Relaxed crystal structures

InAsO4 (Cmcm), relaxed in r2SCAN:
{"group": "Cmcm", "cell": {"a": 5.587, "b": 8.2, "c": 6.863}, "sites": [["In", "4a", 0, 0, 0], ["As", "4c", 0, 0.3548, 0.25], ["O", "8f", 0, 0.2525, 0.0405], ["O", "8g", 0.2505, 0.4764, 0.25]]}

CeThO4 (P4/mmm), relaxed in PBEsol:
{"group": "P4/mmm", "cell": {"a": 3.876, "c": 5.48}, "sites": [["Ce", "1a", 0, 0, 0], ["Th", "1d", 0.5, 0.5, 0.5], ["O", "4i", 0, 0.5, 0.2457]]}
